Relaxed structures from a DFT study of Cu(P(CH3)3) adsorbed on Al-terminated θ-CuAl2(001) precovered with 10.9 Al per nm²

They can include metastable forms and reference structures, such as a clean host or a free molecule. Learned potentials proposed many of the starting structures, and made any amorphous part.

A slab (Al80C3Cu25H9P), relaxed in rev-vdW-DF2 with the first 48 atoms held:
118
Lattice="12.0884 0 0 0 12.0884 0 0 0 27.5" pbc="T T F"
Al 3.979 0.957 6
Al 10.023 0.957 6
Al 0.957 2.065 6
Al 7.001 2.065 6
Al 5.088 3.979 6
Al 11.132 3.979 6
Al 2.065 5.088 6
Al 8.11 5.088 6
Al 3.979 7.001 6
Al 10.023 7.001 6
Al 0.957 8.11 6
Al 7.001 8.11 6
Al 5.088 10.023 6
Al 11.132 10.023 6
Al 2.065 11.132 6
Al 8.11 11.132 6
Cu 0 0 7.218
Cu 6.044 0 7.218
Cu 3.022 3.022 7.218
Cu 9.066 3.022 7.218
Cu 0 6.044 7.218
Cu 6.044 6.044 7.218
Cu 3.022 9.066 7.218
Cu 9.066 9.066 7.218
Al 2.065 0.957 8.435
Al 8.11 0.957 8.435
Al 5.088 2.065 8.435
Al 11.132 2.065 8.435
Al 0.957 3.979 8.435
Al 7.001 3.979 8.435
Al 3.979 5.088 8.435
Al 10.023 5.088 8.435
Al 2.065 7.001 8.435
Al 8.11 7.001 8.435
Al 5.088 8.11 8.435
Al 11.132 8.11 8.435
Al 0.957 10.023 8.435
Al 7.001 10.023 8.435
Al 3.979 11.132 8.435
Al 10.023 11.132 8.435
Cu 0 0 9.653
Cu 6.044 0 9.653
Cu 3.022 3.022 9.653
Cu 9.066 3.022 9.653
Cu 0 6.044 9.653
Cu 6.044 6.044 9.653
Cu 3.022 9.066 9.653
Cu 9.066 9.066 9.653
Al 3.966 0.99 10.793
Al 10.05 1.003 10.842
Al 0.962 2.074 10.813
Al 6.977 2.075 10.841
Al 11.168 3.944 10.824
Al 8.121 5.107 10.78
Al 3.959 6.983 10.819
Al 10.031 7.031 10.832
Al 6.996 8.087 10.833
Al 5.072 9.998 10.79
Al 11.15 9.968 10.789
Al 2.052 11.152 10.777
Al 8.119 11.179 10.808
Al 5.059 4.021 10.873
Al 2.043 5.084 10.894
Al 0.996 8.053 10.861
Cu 9.076 2.992 12.112
Cu 3.023 3.074 12.121
Cu 0.018 6.045 12.117
Cu 6.069 6.05 12.149
Cu 3 9.092 12.125
Cu 9.019 9.094 12.144
Cu 5.988 12.086 12.109
Cu 12.078 12.08 12.104
Al 9.954 5.167 12.929
Al 0.844 9.921 12.975
Al 6.78 9.915 12.954
Al 9.954 11.245 12.987
Al 3.759 11.307 12.965
Al 7.006 3.946 13.075
Al 1.902 1.138 13.198
Al 5.066 2.046 13.156
Al 4.898 7.957 13.21
Al 7.955 0.963 13.266
Al 11.174 2.015 13.31
Al 3.855 5.212 13.253
Al 8.111 7.09 13.32
Al 10.991 8.079 13.275
Al 0.948 3.947 13.36
Al 2.003 7.128 13.41
Al 9.109 3.013 14.728
Al 3.089 3.003 14.84
Al 6.125 6.01 14.819
Al 11.98 5.975 14.76
Al 8.808 9.55 14.78
Al 0.186 11.802 14.834
Al 5.757 11.774 14.805
Al 3.225 9.435 14.909
Al 2.998 0.169 15.423
Al 9.651 0.219 15.414
Al 5.75 3.423 15.414
Al 9.222 5.536 15.411
Al 0.656 8.759 15.378
Al 5.979 9.067 15.352
Al 7.356 1.385 16.025
Cu 7.85 7.507 15.966
Al 10.432 7.835 16.064
H 5.303 6.025 18.129
H 4.92 7.764 18.104
P 7.321 7.377 18.162
C 5.571 7.003 18.558
H 7.053 9.738 18.646
H 7.996 5.115 18.718
H 8.698 9.178 19.028
C 8.216 6.108 19.137
H 9.298 6.282 19.055
C 7.632 8.921 19.1
H 5.407 6.982 19.646
H 7.917 6.132 20.195
H 7.349 8.812 20.157

A slab (Al80C3Cu25H9P), relaxed in rev-vdW-DF2 with the first 48 atoms held:
118
Lattice="12.0884 0 0 0 12.0884 0 0 0 27.5" pbc="T T F"
Al 3.979 0.957 6
Al 10.023 0.957 6
Al 0.957 2.065 6
Al 7.001 2.065 6
Al 5.088 3.979 6
Al 11.132 3.979 6
Al 2.065 5.088 6
Al 8.11 5.088 6
Al 3.979 7.001 6
Al 10.023 7.001 6
Al 0.957 8.11 6
Al 7.001 8.11 6
Al 5.088 10.023 6
Al 11.132 10.023 6
Al 2.065 11.132 6
Al 8.11 11.132 6
Cu 0 0 7.218
Cu 6.044 0 7.218
Cu 3.022 3.022 7.218
Cu 9.066 3.022 7.218
Cu 0 6.044 7.218
Cu 6.044 6.044 7.218
Cu 3.022 9.066 7.218
Cu 9.066 9.066 7.218
Al 2.065 0.957 8.435
Al 8.11 0.957 8.435
Al 5.088 2.065 8.435
Al 11.132 2.065 8.435
Al 0.957 3.979 8.435
Al 7.001 3.979 8.435
Al 3.979 5.088 8.435
Al 10.023 5.088 8.435
Al 2.065 7.001 8.435
Al 8.11 7.001 8.435
Al 5.088 8.11 8.435
Al 11.132 8.11 8.435
Al 0.957 10.023 8.435
Al 7.001 10.023 8.435
Al 3.979 11.132 8.435
Al 10.023 11.132 8.435
Cu 0 0 9.653
Cu 6.044 0 9.653
Cu 3.022 3.022 9.653
Cu 9.066 3.022 9.653
Cu 0 6.044 9.653
Cu 6.044 6.044 9.653
Cu 3.022 9.066 9.653
Cu 9.066 9.066 9.653
Al 3.974 1.001 10.812
Al 0.949 2.074 10.809
Al 6.966 2.061 10.826
Al 11.154 3.947 10.81
Al 5.048 4.016 10.847
Al 8.143 5.11 10.793
Al 3.962 6.977 10.817
Al 10.063 7.019 10.843
Al 6.994 8.091 10.799
Al 5.078 9.995 10.796
Al 11.15 9.977 10.792
Al 2.046 11.158 10.759
Al 8.119 11.174 10.821
Al 10.044 1 10.868
Al 2.062 5.071 10.916
Al 0.999 8.054 10.86
Cu 9.053 3 12.11
Cu 0.047 6.038 12.12
Cu 6.072 6.044 12.121
Cu 3.013 9.069 12.107
Cu 9.055 9.071 12.121
Cu 5.977 12.055 12.145
Cu 12.045 12.069 12.121
Cu 3.033 3.055 12.15
Al 3.707 11.293 12.906
Al 6.904 3.877 12.971
Al 0.864 9.916 12.985
Al 6.838 9.86 12.981
Al 9.929 11.196 13.03
Al 10.089 5.04 13.057
Al 8.21 6.955 13.076
Al 7.971 0.964 13.241
Al 1.843 1.145 13.195
Al 4.939 7.956 13.204
Al 5.02 1.956 13.316
Al 0.851 3.873 13.315
Al 3.997 5.161 13.31
Al 11.009 8.041 13.302
Al 11.049 1.964 13.402
Al 2.1 7.054 13.356
Al 3.003 3.094 14.829
Al 8.956 3.14 14.767
Al 0.001 5.967 14.779
Al 8.861 9.361 14.784
Al 5.703 11.625 14.79
Al 0.111 11.778 14.845
Al 6.319 6.207 14.863
Al 3.294 9.383 14.856
Al 2.85 -0.001 15.339
Al 9.588 0.249 15.426
Al 5.81 3.683 15.365
Al 9.086 5.776 15.408
Al 0.755 8.688 15.356
Al 6.092 8.957 15.425
Al 7.274 1.413 15.915
Cu 4.712 1.558 15.969
Al 10.543 7.832 16.145
H 1.885 1.221 18.198
P 4.299 1.509 18.189
H 2.34 2.934 18.363
H 3.953 11.214 18.479
C 2.583 1.913 18.692
H 5.637 11.673 18.819
H 5.113 3.681 18.91
C 4.588 11.966 18.97
H 6.359 2.424 19.096
C 5.291 2.645 19.233
H 2.461 1.841 19.783
H 4.363 11.991 20.047
H 5.028 2.543 20.297

A slab (Al80C3Cu25H9P), relaxed in rev-vdW-DF2 with the first 48 atoms held:
118
Lattice="12.0884 0 0 0 12.0884 0 0 0 27.5" pbc="T T F"
Al 3.979 0.957 6
Al 10.023 0.957 6
Al 0.957 2.065 6
Al 7.001 2.065 6
Al 5.088 3.979 6
Al 11.132 3.979 6
Al 2.065 5.088 6
Al 8.11 5.088 6
Al 3.979 7.001 6
Al 10.023 7.001 6
Al 0.957 8.11 6
Al 7.001 8.11 6
Al 5.088 10.023 6
Al 11.132 10.023 6
Al 2.065 11.132 6
Al 8.11 11.132 6
Cu 0 0 7.218
Cu 6.044 0 7.218
Cu 3.022 3.022 7.218
Cu 9.066 3.022 7.218
Cu 0 6.044 7.218
Cu 6.044 6.044 7.218
Cu 3.022 9.066 7.218
Cu 9.066 9.066 7.218
Al 2.065 0.957 8.435
Al 8.11 0.957 8.435
Al 5.088 2.065 8.435
Al 11.132 2.065 8.435
Al 0.957 3.979 8.435
Al 7.001 3.979 8.435
Al 3.979 5.088 8.435
Al 10.023 5.088 8.435
Al 2.065 7.001 8.435
Al 8.11 7.001 8.435
Al 5.088 8.11 8.435
Al 11.132 8.11 8.435
Al 0.957 10.023 8.435
Al 7.001 10.023 8.435
Al 3.979 11.132 8.435
Al 10.023 11.132 8.435
Cu 0 0 9.653
Cu 6.044 0 9.653
Cu 3.022 3.022 9.653
Cu 9.066 3.022 9.653
Cu 0 6.044 9.653
Cu 6.044 6.044 9.653
Cu 3.022 9.066 9.653
Cu 9.066 9.066 9.653
Al 3.977 0.993 10.795
Al 0.955 2.077 10.811
Al 6.996 2.051 10.843
Al 5.074 3.993 10.838
Al 11.168 3.952 10.813
Al 8.146 5.114 10.78
Al 3.948 6.977 10.826
Al 0.991 8.069 10.849
Al 6.99 8.098 10.811
Al 5.075 10.007 10.81
Al 11.141 9.99 10.795
Al 2.055 11.165 10.764
Al 8.12 11.168 10.822
Al 10.048 0.994 10.871
Al 2.041 5.07 10.906
Al 10.052 7.023 10.853
Cu 12.062 0.014 12.116
Cu 9.089 2.998 12.106
Cu 3.045 3.055 12.108
Cu 6.05 6.04 12.127
Cu 0.031 6.067 12.116
Cu 3.021 9.099 12.126
Cu 9.04 9.08 12.13
Cu 5.997 12.058 12.128
Al 0.857 9.948 12.945
Al 6.994 3.938 12.992
Al 6.836 9.905 13.018
Al 3.721 11.352 12.957
Al 10.1 5.038 13.066
Al 8.192 6.96 13.103
Al 9.952 11.202 13.05
Al 1.855 1.194 13.233
Al 5.091 2.029 13.166
Al 3.924 5.177 13.217
Al 4.971 7.996 13.185
Al 7.972 0.966 13.263
Al 11.023 8.085 13.294
Al 11.16 2.06 13.361
Al 0.986 3.967 13.367
Al 2.025 7.152 13.384
Al 9.006 3.108 14.762
Al 12.008 6.027 14.791
Al 6.249 6.097 14.828
Al 8.841 9.351 14.784
Al 5.709 11.717 14.821
Al 0.188 11.803 14.84
Al 3.186 2.98 14.852
Al 3.278 9.427 14.864
Cu 2.296 5.312 15.152
Al 2.978 0.191 15.442
Al 9.716 0.394 15.389
Al 5.949 3.443 15.374
Al 9.062 5.755 15.422
Al 0.667 8.927 15.371
Al 6.063 8.93 15.434
Al 7.357 1.297 16.036
Al 10.511 7.858 16.151
P 2.512 5.503 17.406
H 1.333 3.431 17.886
H 4.237 3.865 17.949
H 0.233 4.832 17.93
H 4.901 5.518 17.883
H 3.068 7.826 17.871
H 1.308 7.548 17.952
C 1.231 4.473 18.224
C 4.047 4.913 18.221
C 2.289 7.131 18.22
H 1.328 4.516 19.319
H 3.954 4.993 19.315
H 2.355 7.028 19.314

A slab (Al80C3Cu25H9P), relaxed in rev-vdW-DF2 with the first 48 atoms held:
118
Lattice="12.0884 0 0 0 12.0884 0 0 0 27.5" pbc="T T F"
Al 3.979 0.957 6
Al 10.023 0.957 6
Al 0.957 2.065 6
Al 7.001 2.065 6
Al 5.088 3.979 6
Al 11.132 3.979 6
Al 2.065 5.088 6
Al 8.11 5.088 6
Al 3.979 7.001 6
Al 10.023 7.001 6
Al 0.957 8.11 6
Al 7.001 8.11 6
Al 5.088 10.023 6
Al 11.132 10.023 6
Al 2.065 11.132 6
Al 8.11 11.132 6
Cu 0 0 7.218
Cu 6.044 0 7.218
Cu 3.022 3.022 7.218
Cu 9.066 3.022 7.218
Cu 0 6.044 7.218
Cu 6.044 6.044 7.218
Cu 3.022 9.066 7.218
Cu 9.066 9.066 7.218
Al 2.065 0.957 8.435
Al 8.11 0.957 8.435
Al 5.088 2.065 8.435
Al 11.132 2.065 8.435
Al 0.957 3.979 8.435
Al 7.001 3.979 8.435
Al 3.979 5.088 8.435
Al 10.023 5.088 8.435
Al 2.065 7.001 8.435
Al 8.11 7.001 8.435
Al 5.088 8.11 8.435
Al 11.132 8.11 8.435
Al 0.957 10.023 8.435
Al 7.001 10.023 8.435
Al 3.979 11.132 8.435
Al 10.023 11.132 8.435
Cu 0 0 9.653
Cu 6.044 0 9.653
Cu 3.022 3.022 9.653
Cu 9.066 3.022 9.653
Cu 0 6.044 9.653
Cu 6.044 6.044 9.653
Cu 3.022 9.066 9.653
Cu 9.066 9.066 9.653
Al 3.977 0.994 10.795
Al 0.955 2.077 10.811
Al 6.996 2.052 10.843
Al 5.074 3.993 10.839
Al 11.168 3.952 10.813
Al 8.146 5.114 10.78
Al 3.949 6.978 10.827
Al 0.991 8.069 10.848
Al 6.991 8.098 10.811
Al 5.075 10.008 10.809
Al 11.14 9.991 10.795
Al 2.055 11.166 10.762
Al 8.12 11.168 10.822
Al 10.048 0.994 10.871
Al 2.042 5.071 10.906
Al 10.052 7.023 10.853
Cu 12.062 0.016 12.116
Cu 9.089 2.999 12.106
Cu 3.045 3.056 12.109
Cu 6.05 6.041 12.127
Cu 0.032 6.068 12.116
Cu 3.022 9.101 12.125
Cu 9.041 9.081 12.13
Cu 5.998 12.059 12.128
Al 0.857 9.949 12.943
Al 6.993 3.938 12.992
Al 6.838 9.907 13.018
Al 3.721 11.356 12.955
Al 10.102 5.039 13.066
Al 8.193 6.96 13.102
Al 9.952 11.203 13.052
Al 1.855 1.196 13.234
Al 5.089 2.03 13.168
Al 3.926 5.177 13.218
Al 4.973 7.997 13.185
Al 7.973 0.967 13.263
Al 11.024 8.086 13.294
Al 11.161 2.063 13.36
Al 0.988 3.97 13.37
Al 2.028 7.152 13.382
Al 9.006 3.11 14.762
Al 12.011 6.03 14.791
Al 6.25 6.098 14.83
Al 8.843 9.347 14.785
Al 5.709 11.718 14.821
Al 0.188 11.804 14.839
Al 3.184 2.982 14.856
Al 3.279 9.43 14.858
Cu 2.301 5.317 15.155
Al 2.978 0.191 15.441
Al 9.718 0.4 15.389
Al 5.949 3.443 15.375
Al 9.064 5.758 15.422
Al 0.669 8.926 15.368
Al 6.064 8.932 15.434
Al 7.357 1.297 16.036
Al 10.516 7.859 16.155
P 2.54 5.548 17.404
H 3.314 7.822 17.803
H 1.169 3.612 17.934
H 4.922 5.36 17.877
H 1.536 7.71 17.909
H 4.116 3.773 17.972
H 0.215 5.117 17.973
C 4.019 4.838 18.227
C 2.479 7.21 18.177
C 1.177 4.664 18.257
H 3.937 4.946 19.32
H 2.547 7.129 19.273
H 1.296 4.712 19.35

A slab (Al80C3Cu25H9P), relaxed in rev-vdW-DF2 with the first 48 atoms held:
118
Lattice="12.0884 0 0 0 12.0884 0 0 0 27.5" pbc="T T F"
Al 3.979 0.957 6
Al 10.023 0.957 6
Al 0.957 2.065 6
Al 7.001 2.065 6
Al 5.088 3.979 6
Al 11.132 3.979 6
Al 2.065 5.088 6
Al 8.11 5.088 6
Al 3.979 7.001 6
Al 10.023 7.001 6
Al 0.957 8.11 6
Al 7.001 8.11 6
Al 5.088 10.023 6
Al 11.132 10.023 6
Al 2.065 11.132 6
Al 8.11 11.132 6
Cu 0 0 7.218
Cu 6.044 0 7.218
Cu 3.022 3.022 7.218
Cu 9.066 3.022 7.218
Cu 0 6.044 7.218
Cu 6.044 6.044 7.218
Cu 3.022 9.066 7.218
Cu 9.066 9.066 7.218
Al 2.065 0.957 8.435
Al 8.11 0.957 8.435
Al 5.088 2.065 8.435
Al 11.132 2.065 8.435
Al 0.957 3.979 8.435
Al 7.001 3.979 8.435
Al 3.979 5.088 8.435
Al 10.023 5.088 8.435
Al 2.065 7.001 8.435
Al 8.11 7.001 8.435
Al 5.088 8.11 8.435
Al 11.132 8.11 8.435
Al 0.957 10.023 8.435
Al 7.001 10.023 8.435
Al 3.979 11.132 8.435
Al 10.023 11.132 8.435
Cu 0 0 9.653
Cu 6.044 0 9.653
Cu 3.022 3.022 9.653
Cu 9.066 3.022 9.653
Cu 0 6.044 9.653
Cu 6.044 6.044 9.653
Cu 3.022 9.066 9.653
Cu 9.066 9.066 9.653
Al 3.966 0.99 10.794
Al 10.05 1.003 10.842
Al 0.962 2.074 10.813
Al 6.977 2.075 10.841
Al 11.169 3.944 10.824
Al 8.121 5.107 10.781
Al 3.959 6.983 10.819
Al 10.031 7.03 10.832
Al 6.997 8.086 10.833
Al 5.072 9.998 10.79
Al 11.151 9.968 10.789
Al 2.052 11.152 10.777
Al 8.119 11.179 10.808
Al 5.059 4.021 10.873
Al 2.044 5.084 10.894
Al 0.996 8.053 10.861
Cu 9.076 2.992 12.112
Cu 3.023 3.074 12.121
Cu 0.018 6.045 12.117
Cu 6.07 6.05 12.149
Cu 3.001 9.091 12.125
Cu 9.02 9.094 12.144
Cu 5.988 12.085 12.11
Cu 12.079 12.08 12.104
Al 9.954 5.167 12.93
Al 0.845 9.921 12.975
Al 6.78 9.914 12.954
Al 9.955 11.245 12.987
Al 3.759 11.307 12.965
Al 7.007 3.946 13.075
Al 1.902 1.138 13.197
Al 5.066 2.046 13.156
Al 4.899 7.956 13.21
Al 7.955 0.963 13.265
Al 11.174 2.015 13.309
Al 3.856 5.211 13.254
Al 8.113 7.09 13.32
Al 10.993 8.079 13.274
Al 0.948 3.947 13.36
Al 2.004 7.127 13.41
Al 9.109 3.013 14.728
Al 3.089 3.003 14.84
Al 6.126 6.011 14.82
Al 11.981 5.975 14.759
Al 8.809 9.55 14.78
Al 0.186 11.802 14.834
Al 5.758 11.772 14.805
Al 3.227 9.435 14.91
Al 2.998 0.169 15.423
Al 9.651 0.219 15.414
Al 5.75 3.424 15.415
Al 9.223 5.536 15.412
Al 0.658 8.759 15.378
Al 5.979 9.065 15.353
Al 7.355 1.385 16.024
Cu 7.853 7.508 15.967
Al 10.434 7.836 16.061
H 4.929 7.727 18.112
H 5.346 5.996 18.153
P 7.337 7.386 18.166
C 5.595 6.982 18.572
H 7.027 9.746 18.633
H 8.059 5.142 18.739
H 8.685 9.22 19.01
C 8.259 6.143 19.149
H 9.338 6.338 19.063
C 7.623 8.943 19.09
H 5.435 6.97 19.66
H 7.963 6.17 20.208
H 7.348 8.838 20.15
